Relaxed structures from a DFT study of these cases:
- Sn on In's site with added H near the interface of amorphous Al2O3 on bixbyite In2O3(001)
- Sn on In's site near the interface of amorphous Al2O3 on bixbyite In2O3(001)

They can include metastable forms and reference structures, such as a clean host or a free molecule. Learned potentials proposed many of the starting structures, and made any amorphous part.

A periodic cell (Al44In47O138Sn, net moment 1 μB), relaxed in r2SCAN:
230
Lattice="10.1571 0 0 0 10.1571 0 0 0 26.5713" pbc="T T T"
O 6.495 4.036 0.114
O 1.961 4.525 0.253
O 3.881 9.477 0.342
In 2.674 7.773 0.938
In 7.876 2.698 1.112
In 0.085 4.967 1.067
In 7.599 7.761 1.135
In 0.21 9.837 1.059
In 5.291 0.578 1.247
In 2.707 2.796 1.223
In 5.345 5.437 1.244
O 9.312 1.245 2.097
O 1.195 6.443 2.13
O 6.309 9.103 2.139
O 4.202 4.039 2.221
O 4.003 6.798 2.32
O 1.716 9.172 2.406
O 3.662 1.345 2.542
O 8.741 4.14 2.475
O 6.788 6.343 2.518
O 9.068 8.665 2.465
O 6.507 1.746 2.625
O 1.372 3.64 2.668
In 7.824 0.126 3.328
In 2.654 5.253 3.305
In 0.476 7.764 3.641
In 9.979 2.68 3.668
In 5.505 7.762 3.656
In 4.915 2.686 3.756
In 2.658 0.159 3.979
In 7.789 5.229 4.048
O 1.349 1.706 4.823
O 6.441 3.685 4.828
O 9.1 6.815 4.801
O 3.993 8.733 4.751
O 8.745 1.274 4.887
O 3.651 4.148 4.902
O 1.727 6.359 4.876
O 6.78 9.195 4.873
O 6.307 6.448 5.237
O 1.235 9.107 5.217
O 4.104 1.351 5.288
O 9.21 4.031 5.259
In 0.16 0.497 6.21
In 2.674 2.716 6.218
In 7.781 2.711 6.219
In 5.21 4.906 6.236
In 0.159 5.59 6.215
In 2.672 7.777 6.211
In 7.74 7.771 6.2
In 5.212 9.968 6.195
O 6.393 1.315 7.202
O 1.251 4.046 7.215
O 4.104 6.452 7.208
O 9.116 9.173 7.201
O 3.656 9.212 7.543
O 1.69 1.284 7.579
O 6.795 4.111 7.558
O 8.722 6.379 7.551
O 1.334 6.826 7.647
O 9.062 1.676 7.716
O 4.017 3.664 7.671
O 6.451 8.812 7.701
Sn 7.748 0.171 8.392
In 2.677 5.247 8.441
In 0.501 2.709 8.78
In 5.559 2.718 8.781
In 4.85 7.798 8.771
In 9.947 7.775 8.764
In 2.67 0.17 9.101
In 7.763 5.249 9.088
O 6.406 6.82 9.834
O 6.827 1.241 9.889
O 4.029 1.731 9.934
O 9.112 3.676 9.866
O 1.298 8.77 9.895
O 8.674 9.262 9.884
O 1.712 4.133 9.995
O 3.622 6.385 9.975
O 6.367 4.05 10.307
O 9.181 6.457 10.334
O 4.064 9.152 10.323
O 1.258 1.371 10.36
In 5.165 0.521 11.345
In 7.792 2.719 11.284
In 0.135 4.891 11.309
In 5.239 5.603 11.287
In 2.663 7.819 11.31
In 7.705 7.789 11.283
In 0.122 10.015 11.314
In 2.68 2.687 11.357
O 4.139 4.033 12.177
O 6.273 9.132 12.23
O 1.223 6.436 12.347
O 9.171 1.377 12.379
O 6.411 1.81 12.605
O 8.75 4.125 12.643
O 6.79 6.363 12.61
O 9.084 8.773 12.61
O 4.019 6.877 12.69
O 1.671 9.199 12.669
O 1.353 3.654 12.76
O 3.618 1.302 12.851
In 7.662 0.133 13.432
In 2.726 5.274 13.389
In 0.386 7.75 13.8
In 4.921 2.741 13.86
In 9.99 2.736 13.93
In 5.503 7.741 13.942
In 7.866 5.316 14.156
In 2.559 0.064 14.294
O 3.814 4.249 14.817
O 8.91 6.995 14.871
O 6.976 8.96 14.884
O 4.153 9.037 15.011
O 1.062 1.416 15.089
O 6.712 3.568 15.085
O 8.679 1.126 15.202
O 5.806 1.231 15.19
O 2.136 6.292 15.248
O 9.334 4.173 15.342
O 6.1 6.144 15.26
O 1.099 8.907 15.448
Al 7.25 1.998 15.788
Al 7.998 8.082 15.957
Al 4.78 0.135 16.091
Al 10.135 0.179 16.1
O 3.348 1.169 16.268
Al 6.028 4.737 16.262
Al 3.055 4.933 16.287
O 1.598 3.874 16.42
Al 1.917 2.094 16.731
Al 0.053 4.779 16.728
Al 1.676 7.312 16.666
O 9.133 9.069 16.933
O 4.631 4.09 17.123
O 0.114 6.512 17.2
O 7.467 4.872 17.392
O 7.064 7.601 17.361
O 0.63 1.082 17.537
O 7.301 2.058 17.553
O 2.858 6.127 17.639
O 5.584 9.893 17.581
O 1.466 8.51 18.023
O 9.765 3.938 18.322
Al 8.002 3.467 18.416
Al 7.592 6.316 18.403
Al 9.868 8.134 18.365
O 2.451 2.778 18.471
Al 4.172 3.198 18.562
Al 5.857 8.294 18.578
Al 6.516 0.809 18.716
O 4.145 8.003 18.981
Al 0.759 0.704 19.275
O 5.014 1.809 19.377
Al 1.097 3.588 19.36
Al 3.377 6.229 19.394
O 6.204 6.587 19.395
Al 2.599 8.717 19.355
O 8.902 6.95 19.45
O 6.82 9.402 19.602
O 9.745 9.532 19.614
O 6.93 3.906 19.719
O 4.287 4.564 19.658
O 2.46 0.27 19.765
O 7.721 1.444 20.032
O 0.305 2.19 20.172
O 1.882 4.867 20.274
O 2.107 7.318 20.293
Al 5.945 5.311 20.596
Al 8.238 9.832 20.661
Al 3.939 1.014 20.772
Al 6.496 2.564 20.913
O 4.295 6.269 21.212
Al 8.57 6.783 21.255
Al 3.691 4.244 21.421
O 3.107 2.478 21.512
Al 9.273 2.269 21.566
Al 1.664 6.167 21.637
O 5.546 1.222 21.731
O 7.312 5.676 21.732
O 5.452 3.943 21.787
O 7.903 8.37 21.798
O 3.744 9.499 21.77
O 9.173 0.539 22.017
O 10.055 6.117 22.001
O 7.766 2.95 22.101
Al 3.996 7.724 22.193
O 0.158 3.392 22.506
O 2.512 4.679 22.71
Al 1.838 2.859 22.818
O 1.497 0.975 22.939
O 2.402 7.358 22.855
Al 6.941 4.237 23.081
Al 2.94 0 23.199
Al 6.951 8.294 23.342
Al 0.01 0.08 23.398
Al 9.957 4.956 23.402
Al 5.74 1.188 23.476
O 5.226 7.745 23.487
O 0.114 8.575 23.948
O 6.91 10.023 23.978
O 4.117 0.925 24.118
O 6.173 2.732 24.161
O 8.434 4.669 24.168
O 6.127 5.395 24.162
O 7.955 7.373 24.433
Al 1.759 7.71 24.534
O 1.671 3.148 24.599
O 0.856 5.878 24.556
O 2.501 9.356 24.654
O 9.5 1.06 24.778
Al 4.838 6.366 24.884
Al 2.338 4.875 25.136
O 4.121 4.592 25.312
Al 7.492 5.792 25.262
Al 7.933 0.358 25.373
O 3.14 6.815 25.433
Al 9.454 7.772 25.389
Al 0.478 2.255 25.57
Al 5.281 3.276 25.573
Al 3.238 0.478 25.746
O 6.026 6.743 26.282
O 0.882 8.076 26.317
O 8.616 9.151 26.302
O 4.232 2.013 26.429
O 1.603 1.174 26.523
O 6.95 1.177 26.517
O 8.795 6.342 26.54
O 9.598 3.226 26.555

A periodic cell (Al44In47O138Sn, net moment 1 μB), relaxed in r2SCAN:
230
Lattice="10.1571 0 0 0 10.1571 0 0 0 26.5713" pbc="T T T"
O 6.563 4.007 0.123
O 1.959 4.525 0.191
O 3.873 9.41 0.328
In 2.647 7.716 0.917
In 0.094 4.935 1.024
In 7.88 2.662 1.142
In 7.59 7.71 1.137
In 0.204 9.792 1.071
In 2.712 2.796 1.176
In 5.301 5.387 1.176
In 5.268 0.528 1.255
O 9.307 1.206 2.109
O 1.181 6.407 2.122
O 6.305 9.065 2.137
O 4.2 4 2.218
O 3.986 6.756 2.29
O 1.712 9.124 2.407
O 3.648 1.317 2.529
O 8.759 4.119 2.477
O 6.755 6.29 2.496
O 9.059 8.623 2.464
O 6.498 1.704 2.631
O 1.378 3.607 2.637
In 7.819 0.091 3.332
In 2.648 5.219 3.291
In 0.475 7.728 3.638
In 5.49 7.716 3.636
In 4.907 2.658 3.748
In 9.986 2.661 3.66
In 2.652 0.134 3.966
In 7.782 5.204 4.03
O 3.992 8.704 4.738
O 1.349 1.687 4.819
O 6.436 3.66 4.822
O 9.094 6.789 4.798
O 8.744 1.252 4.886
O 3.647 4.126 4.897
O 1.727 6.332 4.87
O 6.774 9.166 4.868
O 6.305 6.424 5.228
O 1.233 9.086 5.213
O 4.098 1.326 5.281
O 9.21 4.01 5.255
In 0.16 0.48 6.205
In 2.674 2.698 6.214
In 7.781 2.694 6.211
In 5.208 4.885 6.227
In 0.155 5.57 6.211
In 7.737 7.75 6.193
In 2.672 7.757 6.202
In 5.212 9.946 6.183
O 6.391 1.3 7.197
O 1.254 4.033 7.215
O 4.107 6.436 7.205
O 9.113 9.159 7.197
O 8.724 6.368 7.55
O 3.656 9.197 7.536
O 1.688 1.271 7.576
O 6.799 4.098 7.555
O 1.334 6.812 7.642
O 9.062 1.665 7.716
O 4.017 3.649 7.667
O 6.452 8.797 7.697
Sn 7.747 0.16 8.386
In 2.681 5.237 8.438
In 0.5 2.701 8.777
In 5.565 2.712 8.777
In 4.851 7.788 8.765
In 9.951 7.769 8.758
In 2.675 0.166 9.094
In 7.763 5.245 9.086
O 6.41 6.819 9.836
O 6.833 1.239 9.883
O 4.032 1.733 9.935
O 9.119 3.678 9.869
O 1.301 8.767 9.889
O 8.678 9.26 9.883
O 1.714 4.132 9.997
O 3.626 6.381 9.976
O 6.369 4.05 10.309
O 9.185 6.456 10.334
O 4.069 9.152 10.318
O 1.264 1.371 10.358
In 5.171 0.524 11.335
In 7.804 2.724 11.28
In 0.144 4.897 11.311
In 5.248 5.611 11.29
In 2.667 7.822 11.305
In 7.711 7.79 11.282
In 0.125 10.016 11.306
In 2.681 2.693 11.355
O 4.138 4.046 12.183
O 6.278 9.139 12.225
O 9.185 1.387 12.378
O 1.231 6.444 12.352
O 6.418 1.819 12.591
O 6.8 6.369 12.619
O 9.091 8.776 12.612
O 8.764 4.133 12.657
O 4.024 6.891 12.694
O 1.678 9.21 12.664
O 1.371 3.666 12.776
O 3.622 1.323 12.856
In 7.672 0.149 13.418
In 2.735 5.289 13.404
In 4.937 2.774 13.837
In 0.399 7.762 13.803
In 9.997 2.755 13.94
In 5.503 7.761 13.942
In 7.888 5.332 14.171
In 2.547 0.095 14.286
O 3.894 4.325 14.837
O 8.932 7.006 14.895
O 6.979 8.981 14.867
O 4.152 9.085 15.013
O 1.072 1.452 15.114
O 6.733 3.595 15.068
O 8.686 1.143 15.196
O 5.81 1.28 15.167
O 6.124 6.179 15.275
O 2.128 6.315 15.252
O 9.367 4.189 15.378
O 1.105 8.942 15.439
Al 7.263 2.026 15.781
Al 7.994 8.101 15.938
Al 4.771 0.208 16.067
Al 10.139 0.204 16.107
Al 6.006 4.741 16.238
O 3.35 1.223 16.312
Al 3.099 4.984 16.303
O 1.646 3.924 16.455
Al 1.721 7.358 16.667
Al 1.911 2.134 16.772
Al 0.087 4.803 16.766
O 9.125 9.083 16.92
O 4.641 4.098 17.163
O 0.181 6.534 17.248
O 7.044 7.642 17.345
O 7.465 4.888 17.371
O 7.331 2.102 17.544
O 5.646 9.988 17.516
O 0.608 1.117 17.554
O 3.036 6.252 17.601
O 1.44 8.577 17.991
Al 9.843 8.13 18.337
Al 8.017 3.509 18.419
O 9.789 3.983 18.38
Al 7.462 6.319 18.381
O 2.417 2.818 18.532
Al 5.867 8.432 18.472
Al 4.144 3.226 18.603
Al 6.53 0.871 18.704
O 4.184 8.224 18.944
O 5.945 6.503 19.227
Al 0.725 0.713 19.29
Al 3.792 6.418 19.304
Al 2.576 8.761 19.304
O 4.999 1.822 19.38
O 8.772 6.967 19.419
Al 1.089 3.591 19.482
O 6.825 9.427 19.566
O 9.728 9.515 19.625
O 6.901 3.925 19.699
O 4.199 4.584 19.714
O 2.421 0.284 19.782
O 7.699 1.458 20.022
O 2.187 7.253 20.114
O 0.266 2.179 20.211
O 1.814 4.721 20.632
Al 5.898 5.288 20.602
Al 8.213 9.866 20.659
Al 3.935 1.006 20.775
Al 6.496 2.57 20.913
O 4.381 6.357 21.192
Al 8.502 6.826 21.232
O 3.092 2.427 21.53
Al 3.623 4.215 21.497
Al 1.556 6.312 21.453
Al 9.315 2.287 21.649
O 5.556 1.211 21.731
O 7.257 5.718 21.681
O 5.439 3.929 21.78
O 7.851 8.405 21.79
O 3.733 9.485 21.765
O 9.998 6.169 21.944
O 9.144 0.547 22.035
O 7.786 2.989 22.08
Al 4.002 7.727 22.22
O 0.219 3.396 22.582
O 2.356 7.307 22.746
O 1.468 0.933 22.942
Al 1.901 2.803 22.927
Al 6.906 4.224 23.081
O 2.805 4.467 23.071
Al 2.92 10.14 23.187
Al 10.144 0.046 23.403
Al 9.942 4.981 23.366
Al 6.926 8.302 23.352
Al 5.714 1.175 23.48
O 5.208 7.758 23.522
O 0.103 8.536 23.925
O 6.886 10.019 23.992
O 4.088 0.905 24.114
O 8.414 4.684 24.123
O 6.101 5.39 24.143
O 6.159 2.722 24.156
O 7.945 7.367 24.415
O 0.875 5.838 24.489
Al 1.742 7.633 24.48
O 2.509 9.283 24.614
O 1.702 3 24.697
O 9.477 1.013 24.787
Al 4.849 6.362 24.902
Al 2.422 4.784 25.029
Al 7.484 5.783 25.246
O 3.14 6.76 25.335
Al 7.91 0.331 25.391
Al 9.442 7.756 25.384
Al 0.461 2.175 25.61
Al 5.332 3.215 25.63
O 4.216 4.591 25.556
Al 3.217 0.413 25.742
O 6.051 6.739 26.275
O 0.88 8.028 26.29
O 8.605 9.123 26.309
O 4.234 1.95 26.43
O 6.923 1.165 26.518
O 8.798 6.317 26.513
O 1.583 1.079 26.552
O 9.587 3.172 26.565

A periodic cell (Al44In47O138Sn, charge +1), relaxed in r2SCAN:
230
Lattice="10.1571 0 0 0 10.1571 0 0 0 26.5713" pbc="T T T"
O 9.588 3.172 0.007
O 6.556 3.999 0.143
O 1.961 4.539 0.204
O 3.868 9.416 0.34
In 2.647 7.718 0.912
In 0.088 4.945 1.014
In 7.879 2.663 1.145
In 7.582 7.714 1.134
In 0.203 9.793 1.071
In 2.708 2.799 1.174
In 5.288 5.386 1.166
In 5.267 0.533 1.256
O 9.306 1.206 2.122
O 1.173 6.406 2.132
O 6.3 9.068 2.147
O 4.193 4.006 2.229
O 3.979 6.76 2.299
O 1.706 9.125 2.421
O 3.647 1.32 2.541
O 8.759 4.121 2.487
O 6.745 6.292 2.502
O 9.052 8.624 2.475
O 6.495 1.704 2.646
O 1.38 3.602 2.648
In 7.816 0.092 3.33
In 2.64 5.22 3.286
In 0.471 7.731 3.636
In 5.485 7.716 3.631
In 4.901 2.661 3.746
In 9.983 2.663 3.658
In 2.647 0.136 3.966
In 7.776 5.207 4.027
O 3.992 8.705 4.745
O 1.343 1.689 4.828
O 6.429 3.664 4.828
O 9.092 6.791 4.805
O 8.739 1.254 4.893
O 3.641 4.13 4.905
O 1.724 6.334 4.876
O 6.771 9.168 4.876
O 6.301 6.428 5.236
O 1.231 9.088 5.225
O 4.094 1.328 5.291
O 9.203 4.013 5.265
In 0.155 0.485 6.205
In 2.67 2.701 6.213
In 7.776 2.695 6.208
In 5.204 4.886 6.226
In 0.151 5.574 6.209
In 2.669 7.758 6.202
In 7.732 7.753 6.191
In 5.209 9.946 6.181
O 6.391 1.299 7.193
O 1.25 4.036 7.216
O 4.103 6.437 7.206
O 9.106 9.164 7.194
O 3.652 9.198 7.538
O 1.684 1.275 7.58
O 6.796 4.099 7.557
O 8.717 6.374 7.552
O 1.327 6.814 7.642
O 9.06 1.666 7.718
O 4.015 3.651 7.67
O 6.447 8.802 7.7
Sn 7.743 0.163 8.382
In 2.677 5.24 8.437
In 0.498 2.703 8.779
In 5.564 2.714 8.777
In 4.844 7.792 8.768
In 9.944 7.772 8.758
In 2.671 0.168 9.095
In 7.758 5.248 9.087
O 6.405 6.822 9.833
O 6.831 1.243 9.873
O 4.03 1.734 9.926
O 9.116 3.681 9.863
O 1.295 8.771 9.881
O 8.674 9.262 9.873
O 1.709 4.134 9.99
O 3.619 6.387 9.97
O 6.366 4.055 10.304
O 9.18 6.457 10.328
O 4.062 9.157 10.315
O 1.262 1.372 10.354
In 5.162 0.528 11.341
In 7.799 2.73 11.281
In 0.139 4.898 11.313
In 5.244 5.615 11.292
In 2.663 7.826 11.307
In 7.708 7.793 11.286
In 0.125 10.018 11.311
In 2.679 2.696 11.354
O 4.133 4.05 12.172
O 6.279 9.145 12.213
O 1.227 6.448 12.339
O 9.177 1.389 12.364
O 6.409 1.825 12.579
O 8.756 4.137 12.649
O 6.797 6.37 12.611
O 9.093 8.777 12.602
O 4.022 6.892 12.685
O 1.68 9.215 12.655
O 3.618 1.326 12.843
O 1.359 3.669 12.761
In 7.667 0.153 13.419
In 2.726 5.292 13.402
In 4.931 2.775 13.842
In 0.403 7.763 13.808
In 9.991 2.758 13.942
In 5.498 7.758 13.947
In 7.882 5.333 14.173
In 2.543 0.101 14.29
O 3.869 4.31 14.825
O 8.928 7.011 14.88
O 6.98 8.976 14.857
O 4.154 9.088 14.997
O 1.067 1.46 15.103
O 6.726 3.595 15.064
O 8.682 1.15 15.181
O 5.813 1.275 15.152
O 2.126 6.325 15.239
O 6.113 6.169 15.265
O 9.363 4.197 15.368
O 1.1 8.955 15.426
Al 7.259 2.028 15.78
Al 7.998 8.106 15.937
Al 4.772 0.207 16.061
Al 10.139 0.21 16.105
O 3.345 1.223 16.287
Al 6.017 4.742 16.251
Al 3.098 4.979 16.3
O 1.638 3.928 16.445
Al 1.722 7.348 16.673
Al 1.912 2.141 16.771
Al 0.079 4.803 16.767
O 9.125 9.091 16.914
O 4.639 4.099 17.154
O 0.175 6.536 17.238
O 7.046 7.638 17.336
O 7.473 4.888 17.371
O 0.611 1.122 17.549
O 7.327 2.106 17.54
O 5.647 9.99 17.509
O 3.03 6.249 17.595
O 1.441 8.579 17.981
Al 9.842 8.141 18.337
Al 8.02 3.504 18.428
O 9.791 3.985 18.38
Al 7.47 6.322 18.383
O 2.419 2.827 18.525
Al 5.87 8.431 18.47
Al 4.147 3.234 18.605
Al 6.526 0.875 18.703
O 4.183 8.225 18.932
O 5.952 6.511 19.226
Al 0.726 0.723 19.29
Al 3.788 6.423 19.304
Al 2.578 8.768 19.295
O 4.997 1.826 19.376
O 8.777 6.975 19.419
Al 1.094 3.599 19.486
O 6.827 9.432 19.561
O 9.73 9.525 19.62
O 6.9 3.934 19.7
O 4.201 4.592 19.713
O 2.423 0.29 19.777
O 7.698 1.468 20.015
O 2.186 7.261 20.107
O 0.269 2.188 20.214
O 1.819 4.729 20.64
Al 5.899 5.297 20.603
Al 8.214 9.876 20.657
Al 3.936 1.014 20.776
Al 6.501 2.578 20.915
O 4.382 6.366 21.19
Al 8.502 6.835 21.232
Al 1.553 6.325 21.447
O 3.092 2.433 21.534
Al 3.625 4.223 21.503
O 5.558 1.219 21.731
Al 9.323 2.297 21.657
O 7.257 5.728 21.686
O 5.442 3.938 21.783
O 7.852 8.414 21.791
O 3.734 9.493 21.769
O 9.998 6.179 21.947
O 9.147 0.555 22.036
O 7.791 2.998 22.081
Al 4.004 7.734 22.219
O 0.227 3.404 22.592
O 2.358 7.309 22.745
Al 1.908 2.808 22.939
O 1.47 0.941 22.955
Al 6.909 4.233 23.08
O 2.819 4.466 23.089
Al 2.923 10.147 23.191
Al 10.143 0.052 23.404
Al 9.946 4.991 23.367
Al 6.926 8.311 23.351
Al 5.713 1.183 23.48
O 5.209 7.761 23.526
O 0.107 8.542 23.934
O 6.884 10.025 23.997
O 4.089 0.913 24.121
O 8.418 4.695 24.125
O 6.162 2.727 24.163
O 6.101 5.392 24.154
O 7.945 7.381 24.421
O 0.877 5.848 24.498
Al 1.745 7.637 24.475
O 2.513 9.285 24.618
O 1.705 3.006 24.712
O 9.475 1.015 24.794
Al 4.852 6.378 24.903
Al 2.425 4.788 25.036
Al 7.489 5.795 25.241
O 3.141 6.77 25.345
Al 7.907 0.333 25.394
Al 9.445 7.765 25.388
Al 0.458 2.176 25.613
Al 5.332 3.22 25.634
O 4.22 4.602 25.582
Al 3.217 0.415 25.744
O 6.054 6.748 26.283
O 0.877 8.04 26.308
O 8.604 9.127 26.32
O 4.233 1.954 26.44
O 6.925 1.16 26.534
O 8.798 6.322 26.519
O 1.579 1.083 26.564

A periodic cell (Al44In47O138Sn, charge +1), relaxed in r2SCAN:
230
Lattice="10.1571 0 0 0 10.1571 0 0 0 26.5713" pbc="T T T"
O 6.49 4.023 0.136
O 1.965 4.536 0.261
O 3.879 9.479 0.355
In 2.677 7.772 0.932
In 7.877 2.696 1.114
In 0.083 4.973 1.054
In 7.593 7.76 1.13
In 0.211 9.836 1.056
In 5.292 0.58 1.247
In 2.705 2.798 1.216
In 5.336 5.434 1.235
O 9.314 1.241 2.109
O 1.191 6.439 2.139
O 6.308 9.102 2.147
O 4.198 4.042 2.231
O 3.999 6.798 2.329
O 1.712 9.17 2.418
O 8.745 4.139 2.483
O 6.781 6.341 2.523
O 9.064 8.663 2.474
O 3.662 1.347 2.552
O 6.507 1.742 2.639
O 1.378 3.631 2.678
In 7.824 0.123 3.324
In 2.65 5.25 3.298
In 0.476 7.763 3.637
In 9.979 2.679 3.664
In 5.504 7.759 3.651
In 4.911 2.687 3.753
In 2.657 0.158 3.977
In 7.787 5.229 4.044
O 1.346 1.704 4.83
O 6.437 3.685 4.832
O 9.101 6.813 4.807
O 3.997 8.73 4.756
O 8.743 1.273 4.892
O 3.649 4.147 4.909
O 1.728 6.358 4.88
O 6.781 9.193 4.878
O 6.307 6.447 5.244
O 1.236 9.105 5.226
O 4.103 1.349 5.295
O 9.207 4.03 5.266
In 0.159 0.499 6.208
In 2.674 2.716 6.216
In 7.78 2.709 6.215
In 5.209 4.902 6.234
In 0.158 5.59 6.212
In 2.672 7.774 6.209
In 7.74 7.769 6.197
In 5.212 9.963 6.191
O 6.397 1.311 7.196
O 1.251 4.046 7.213
O 4.103 6.449 7.207
O 9.112 9.174 7.195
O 3.656 9.208 7.543
O 1.689 1.283 7.581
O 6.797 4.107 7.557
O 8.719 6.38 7.551
O 1.33 6.825 7.645
O 9.063 1.673 7.716
O 4.019 3.662 7.672
O 6.449 8.812 7.702
Sn 7.748 0.17 8.387
In 2.676 5.246 8.44
In 0.502 2.707 8.781
In 5.562 2.716 8.781
In 4.847 7.797 8.773
In 9.944 7.775 8.764
In 2.669 0.168 9.101
In 7.762 5.248 9.09
O 6.405 6.819 9.828
O 6.829 1.241 9.876
O 4.031 1.728 9.924
O 9.112 3.675 9.859
O 1.296 8.769 9.885
O 8.674 9.262 9.873
O 1.711 4.131 9.987
O 3.62 6.387 9.967
O 6.367 4.05 10.3
O 9.18 6.454 10.326
O 4.061 9.152 10.318
O 1.26 1.368 10.355
In 5.16 0.521 11.348
In 7.792 2.72 11.284
In 0.134 4.888 11.311
In 5.239 5.603 11.289
In 2.663 7.819 11.311
In 7.705 7.788 11.285
In 0.125 10.013 11.317
In 2.681 2.686 11.356
O 4.136 4.033 12.166
O 6.277 9.133 12.217
O 1.224 6.436 12.335
O 9.168 1.376 12.365
O 6.406 1.812 12.592
O 8.747 4.125 12.634
O 6.792 6.36 12.6
O 9.089 8.77 12.599
O 1.347 3.653 12.747
O 4.021 6.875 12.681
O 1.676 9.199 12.659
O 3.618 1.301 12.837
In 7.66 0.134 13.433
In 2.723 5.274 13.389
In 0.392 7.747 13.803
In 4.921 2.737 13.866
In 9.989 2.733 13.932
In 5.503 7.735 13.947
In 7.865 5.312 14.157
In 2.559 0.065 14.297
O 3.805 4.238 14.807
O 8.91 6.995 14.857
O 6.982 8.95 14.873
O 4.159 9.039 14.996
O 1.062 1.417 15.079
O 6.711 3.565 15.079
O 8.68 1.129 15.187
O 5.815 1.223 15.174
O 6.098 6.134 15.25
O 2.14 6.296 15.238
O 9.335 4.174 15.334
O 1.1 8.913 15.436
Al 7.252 1.998 15.787
Al 8.004 8.079 15.955
Al 4.785 0.134 16.085
Al 10.139 0.179 16.098
O 3.351 1.17 16.245
Al 6.037 4.735 16.268
Al 3.058 4.926 16.285
O 1.597 3.873 16.408
Al 1.922 2.096 16.73
Al 0.051 4.774 16.728
Al 1.68 7.301 16.671
O 9.136 9.07 16.925
O 4.633 4.087 17.115
O 0.113 6.509 17.19
O 7.475 4.868 17.391
O 7.066 7.594 17.353
O 0.637 1.082 17.531
O 7.303 2.059 17.548
O 2.861 6.122 17.635
O 5.588 9.894 17.574
O 1.467 8.508 18.017
O 9.771 3.936 18.322
Al 8.008 3.462 18.422
Al 7.596 6.314 18.403
Al 9.869 8.137 18.365
O 2.456 2.783 18.464
Al 4.177 3.202 18.563
Al 5.862 8.294 18.575
Al 6.516 0.811 18.715
O 4.147 8.004 18.972
Al 0.762 0.707 19.274
O 5.016 1.811 19.375
Al 1.103 3.588 19.365
Al 3.394 6.237 19.391
O 6.207 6.589 19.393
O 8.906 6.951 19.448
Al 2.6 8.718 19.35
O 6.824 9.404 19.598
O 9.747 9.535 19.61
O 6.934 3.912 19.72
O 4.293 4.57 19.655
O 2.463 0.27 19.762
O 7.723 1.45 20.027
O 0.309 2.191 20.174
O 1.892 4.856 20.293
O 2.111 7.315 20.285
Al 5.948 5.315 20.598
Al 8.241 9.837 20.659
Al 3.941 1.016 20.773
Al 6.499 2.568 20.914
O 4.3 6.275 21.211
Al 8.574 6.785 21.254
Al 3.688 4.247 21.421
O 3.109 2.478 21.515
Al 9.279 2.273 21.571
Al 1.668 6.171 21.635
O 5.549 1.224 21.731
O 7.314 5.681 21.738
O 5.453 3.947 21.789
O 7.907 8.374 21.798
O 3.748 9.502 21.773
O 9.176 0.541 22.017
O 10.06 6.121 22.002
O 7.77 2.953 22.103
Al 4.001 7.727 22.195
O 0.165 3.393 22.514
O 2.523 4.679 22.73
Al 1.845 2.86 22.826
O 2.406 7.359 22.855
O 1.499 0.977 22.95
Al 6.944 4.24 23.081
Al 2.943 0.002 23.202
Al 6.954 8.298 23.34
Al 0.011 0.081 23.398
Al 9.963 4.961 23.401
Al 5.742 1.191 23.476
O 5.229 7.743 23.493
O 0.12 8.577 23.956
O 6.91 10.024 23.982
O 4.12 0.927 24.126
O 6.178 2.732 24.168
O 8.44 4.673 24.171
O 6.129 5.392 24.174
O 7.958 7.38 24.439
Al 1.764 7.711 24.529
O 1.677 3.147 24.611
O 0.858 5.885 24.566
O 2.507 9.356 24.659
O 9.5 1.057 24.785
Al 4.842 6.374 24.885
Al 2.342 4.874 25.134
O 4.127 4.599 25.338
Al 7.501 5.8 25.255
Al 7.932 0.356 25.375
O 3.144 6.822 25.441
Al 9.46 7.775 25.391
Al 0.477 2.252 25.571
Al 5.284 3.276 25.576
Al 3.24 0.476 25.748
O 6.032 6.748 26.291
O 0.883 8.083 26.332
O 8.618 9.15 26.312
O 4.234 2.012 26.438
O 1.601 1.173 26.535
O 6.956 1.168 26.532
O 8.797 6.343 26.546
O 9.601 3.221 26.566
